Relaxed surfaces of HfTi2C2 (R-3m)

Miller indices refer to the conventional cell with roughly a = 3.2 Å, c = 22.8 Å. A slab's termination, or an adsorbate's site, needn't be the most stable one. Unless it was free, the lattice is the bulk crystal's, which may come from another functional.

A (0001) slab (4 C, 2 Hf and 4 Ti atoms), relaxed in r2SCAN:
10
Lattice="3.1629 0 0 -1.5815 2.7392 0 0 0 27.5414" pbc="T T F"
Ti 0 0 7.55
C 1.581 0.913 8.521
Hf 0 1.826 9.99
C 0 0 11.398
Ti 1.581 0.913 12.446
Ti 0 1.826 15.095
C 0 0 16.143
Hf 1.581 0.913 17.552
C 0 1.826 19.02
Ti 0 0 19.991

A (0 1 -1 11) slab (14 C, 7 Hf and 14 Ti atoms), relaxed in r2SCAN:
35
Lattice="3.1629 0 0 1.5815 12.5889 0 0 0 26.6572" pbc="T T F"
Ti 3.163 3.216 7.566
C 1.581 4.497 7.773
Hf 3.163 6.082 8.436
C 1.581 7.687 8.891
Ti 1.581 0.905 9.205
C 3.163 2.25 9.408
Ti 3.163 8.891 9.408
Hf 1.581 3.885 10.048
C 3.163 5.461 10.564
Ti 1.581 6.841 10.924
Ti 1.581 11.264 10.851
C 1.581 0.074 11.077
Hf 3.163 1.679 11.69
C 1.581 3.268 12.258
Ti 3.163 9.104 12.436
Ti 3.163 4.643 12.538
C 1.581 10.478 12.761
Hf 3.163 12.066 13.329
C 3.163 1.064 13.896
Ti 1.581 6.899 14.119
Ti 1.581 2.439 14.221
C 3.163 8.275 14.4
Hf 1.581 9.864 14.967
C 3.163 11.468 15.58
Ti 3.163 4.702 15.733
Ti 3.163 0.278 15.806
C 1.581 6.081 16.094
Hf 3.163 7.657 16.609
Ti 1.581 2.652 17.249
C 1.581 9.293 17.249
Ti 3.163 10.638 17.452
C 3.163 3.855 17.767
Hf 1.581 5.46 18.221
C 3.163 7.046 18.884
Ti 1.581 8.326 19.091

A (01-18) slab (12 C, 6 Hf and 12 Ti atoms), relaxed in r2SCAN:
30
Lattice="3.1629 0 0 0 10.5338 0 0 0 25.6702" pbc="T T F"
Ti 0 3.754 7.588
C 1.581 5.077 7.565
Hf 0 6.753 7.951
C 1.581 8.42 8.149
Ti 0 9.69 8.48
Ti 1.581 1.777 9.525
C 0 3.184 9.555
Hf 1.581 4.865 9.907
C 0 6.504 10.157
Ti 1.581 7.923 10.289
Ti 0 10.409 11.412
C 1.581 1.291 11.525
Hf 0 2.961 11.869
C 1.581 4.614 12.188
Ti 0 6.019 12.247
Ti 1.581 8.487 13.423
C 0 9.893 13.482
Hf 1.581 1.012 13.801
C 0 2.682 14.145
Ti 1.581 4.098 14.259
Ti 0 6.584 15.381
C 1.581 8.003 15.513
Hf 0 9.642 15.763
C 1.581 0.788 16.115
Ti 0 2.196 16.146
Ti 1.581 4.816 17.19
C 0 6.087 17.522
Hf 1.581 7.754 17.72
Ti 1.581 0.218 18.082
C 0 9.429 18.106

A (01-15) slab (12 C, 6 Hf and 12 Ti atoms), relaxed in r2SCAN:
30
Lattice="3.1629 0 0 1.5815 8.8571 0 0 0 27.3138" pbc="T T F"
C 3.163 4.927 7.704
Ti 1.581 6.212 7.747
C 3.163 1.589 7.837
Hf 1.581 3.239 7.854
Ti 1.581 0.241 8.123
Ti 3.163 4.898 9.899
C 1.581 3.492 10.07
C 1.581 0.142 10.196
Hf 3.163 1.838 10.162
Ti 1.581 7.618 10.377
Ti 1.581 3.462 12.211
C 3.163 2.078 12.442
Hf 1.581 0.386 12.483
C 1.581 7.555 12.519
Ti 3.163 6.178 12.771
Ti 3.163 2.039 14.543
C 1.581 0.662 14.795
Hf 1.581 7.831 14.831
C 3.163 6.139 14.872
Ti 1.581 4.755 15.102
Ti 1.581 0.599 16.937
C 1.581 8.075 17.118
C 1.581 4.725 17.243
Hf 3.163 6.379 17.151
Ti 3.163 3.319 17.415
Ti 1.581 7.976 19.191
Hf 1.581 4.978 19.46
C 3.163 6.628 19.477
Ti 1.581 2.005 19.567
C 3.163 3.29 19.61
